Relaxed structures from a DFT study of As on Ga's site in GaP (F-43m)

They can include metastable forms, forms that only their symmetry keeps from distorting, and reference structures, such as a clean host or a free molecule. Many lattices were held, and may come from another functional. Learned potentials proposed many of the starting structures, and made any amorphous part.

A supercell with the defect (1 As, 107 Ga and 108 P atoms), relaxed in r2SCAN:
216
Lattice="0 0 16.3558 0 16.3559 0 -16.3559 0 0" pbc="T T T"
Ga -5.457 -0.001 0.001
Ga -8.179 2.727 0
Ga -2.732 2.733 0.022
Ga -10.888 5.467 0.001
Ga -5.453 5.453 0.002
Ga 0.001 5.457 0.001
Ga -13.629 8.179 -0.001
Ga -8.175 8.175 0.001
Ga -2.727 8.179 0
Ga -5.467 10.888 0.001
Ga -8.179 13.629 -0.001
As -16.329 16.33 0.026
P -9.541 1.364 1.363
P -4.099 1.362 1.37
P -14.912 1.489 1.444
P -12.242 4.113 1.367
P -6.818 4.091 1.364
P -1.362 4.099 1.37
P -14.991 6.817 1.365
P -9.534 6.824 1.367
P -4.091 6.818 1.364
P -12.268 9.543 1.363
P -6.824 9.534 1.367
P -1.364 9.541 1.363
P -4.113 12.242 1.367
P -14.999 12.276 1.357
P -9.543 12.268 1.363
P -1.488 14.912 1.443
P -12.276 14.999 1.357
P -6.817 14.991 1.365
Ga -13.617 0.012 2.739
Ga -8.179 0.001 2.727
Ga -10.9 2.729 2.728
Ga -5.459 2.73 2.731
Ga -13.628 5.456 2.728
Ga -8.178 5.454 2.728
Ga -2.73 5.459 2.731
Ga -10.905 8.181 2.727
Ga -5.454 8.179 2.728
Ga -0.001 8.179 2.727
Ga -13.634 10.909 2.722
Ga -8.181 10.905 2.727
Ga -2.729 10.9 2.728
Ga -10.909 13.634 2.722
Ga -5.456 13.628 2.728
Ga -0.012 13.617 2.738
Ga -2.766 0.005 2.761
Ga -0.004 2.766 2.761
P -12.254 1.367 4.102
P -6.818 1.363 4.093
P -1.366 1.366 4.091
P -14.989 4.114 4.114
P -9.539 4.091 4.092
P -4.09 4.09 4.091
P -12.265 6.819 4.091
P -6.815 6.815 4.092
P -1.363 6.818 4.093
P -14.993 9.543 4.088
P -9.542 9.543 4.09
P -4.091 9.539 4.092
P -12.27 12.27 4.086
P -6.818 12.265 4.091
P -1.367 12.254 4.102
P -14.999 14.999 4.08
P -9.543 14.993 4.088
P -4.113 14.989 4.114
Ga -13.634 13.634 5.447
Ga -10.896 0.002 5.46
Ga -5.467 -0.001 5.468
Ga -0.002 0.002 5.452
Ga -13.628 2.729 5.456
Ga -8.178 2.728 5.455
Ga -2.728 2.728 5.456
Ga -10.903 5.454 5.452
Ga -5.452 5.452 5.455
Ga 0.001 5.467 5.468
Ga -13.629 8.181 5.451
Ga -8.179 8.179 5.453
Ga -2.728 8.178 5.455
Ga -10.906 10.906 5.45
Ga -5.454 10.903 5.452
Ga -0.002 10.896 5.46
Ga -8.181 13.629 5.451
Ga -2.729 13.628 5.456
P -14.993 1.364 6.815
P -9.535 1.365 6.821
P -4.091 1.364 6.818
P -12.264 4.091 6.817
P -6.813 4.089 6.818
P -1.364 4.091 6.818
P -14.989 6.824 6.822
P -9.54 6.815 6.816
P -4.089 6.813 6.818
P -12.266 9.543 6.813
P -6.815 9.54 6.816
P -1.365 9.535 6.821
P -14.993 12.268 6.812
P -9.542 12.266 6.813
P -4.091 12.264 6.817
P -12.268 14.993 6.812
P -6.824 14.989 6.821
P -1.364 14.993 6.814
Ga -13.629 0.001 8.177
Ga -8.175 -0.001 8.181
Ga -2.727 0 8.177
Ga -10.901 2.728 8.178
Ga -5.451 2.726 8.181
Ga 0 2.727 8.177
Ga -13.628 5.454 8.177
Ga -8.177 5.452 8.179
Ga -2.726 5.451 8.181
Ga -10.903 8.179 8.177
Ga -5.452 8.177 8.179
Ga 0 8.175 8.181
Ga -13.629 10.905 8.175
Ga -8.179 10.903 8.177
Ga -2.728 10.901 8.178
Ga -10.905 13.629 8.175
Ga -5.454 13.628 8.177
Ga -0.001 13.629 8.176
P -12.263 1.363 9.537
P -6.813 1.363 9.543
P -1.362 1.362 9.54
P -14.991 4.091 9.538
P -9.538 4.089 9.543
P -4.086 4.086 9.546
P -12.264 6.815 9.541
P -6.813 6.813 9.543
P -1.363 6.813 9.543
P -14.989 9.534 9.532
P -9.54 9.54 9.541
P -4.089 9.538 9.543
P -12.265 12.265 9.537
P -6.815 12.264 9.541
P -1.363 12.263 9.537
P -14.991 14.991 9.539
P -9.534 14.989 9.532
P -4.091 14.991 9.538
Ga -10.888 -0.001 10.889
Ga 0.001 -0.001 10.899
Ga -13.625 2.73 10.897
Ga -8.174 2.726 10.905
Ga -2.723 2.723 10.907
Ga -16.354 5.453 10.903
Ga -10.901 5.452 10.903
Ga -5.45 5.45 10.906
Ga -13.628 8.179 10.901
Ga -8.177 8.177 10.903
Ga -2.726 8.174 10.905
Ga -10.903 10.903 10.902
Ga -5.452 10.901 10.903
Ga 0.001 10.888 10.889
Ga -13.628 13.628 10.9
Ga -8.179 13.628 10.901
Ga -2.73 13.625 10.897
Ga -5.453 16.354 10.903
P -14.989 12.242 12.242
P -12.242 14.989 12.243
P -14.986 1.362 12.257
P -9.538 1.364 12.264
P -4.087 1.357 12.269
P -12.265 4.09 12.266
P -6.81 4.086 12.269
P -1.357 4.087 12.269
P -14.992 6.818 12.265
P -9.538 6.813 12.267
P -4.086 6.81 12.269
P -12.264 9.539 12.265
P -6.813 9.538 12.267
P -1.364 9.538 12.264
P -9.539 12.264 12.265
P -4.09 12.265 12.265
P -6.818 14.991 12.265
P -1.362 14.986 12.257
Ga -13.595 0.004 13.59
Ga -8.179 0 13.629
Ga -16.334 2.732 13.623
Ga -10.9 2.728 13.628
Ga -5.448 2.723 13.633
Ga -2.723 5.448 13.633
Ga -13.625 5.459 13.626
Ga -8.175 5.451 13.629
Ga -10.901 8.178 13.628
Ga -5.451 8.174 13.629
Ga 0 8.179 13.629
Ga -13.628 10.9 13.627
Ga -8.178 10.901 13.628
Ga -2.728 10.9 13.628
Ga -10.9 13.628 13.627
Ga -5.459 13.625 13.626
Ga -0.004 13.595 13.59
Ga -2.733 16.334 13.623
P -14.912 14.912 14.867
P -12.265 1.366 14.99
P -6.816 1.363 14.993
P -1.397 1.397 14.959
P -14.986 4.099 14.993
P -9.538 4.091 14.992
P -4.087 4.087 14.999
P -12.263 6.818 14.992
P -6.813 6.813 14.993
P -1.362 6.816 14.993
P -14.993 9.541 14.992
P -9.535 9.535 14.991
P -4.091 9.538 14.992
P -12.254 12.254 14.989
P -6.818 12.263 14.992
P -1.366 12.265 14.989
P -9.541 14.993 14.992
P -4.099 14.986 14.993
Ga -13.617 13.617 16.343
Ga -10.904 0.002 16.354
Ga -13.595 2.766 16.351
Ga -10.896 10.896 16.354
Ga -0.002 10.903 16.354
Ga -2.766 13.595 16.351

The perfect crystal (GaP), relaxed in r2SCAN with the lattice held:
{"group": "F-43m", "cell": {"a": 5.452}, "sites": [["Ga", "4b", 0, 0, 0.5], ["P", "4d", 0.25, 0.25, 0.75]]}
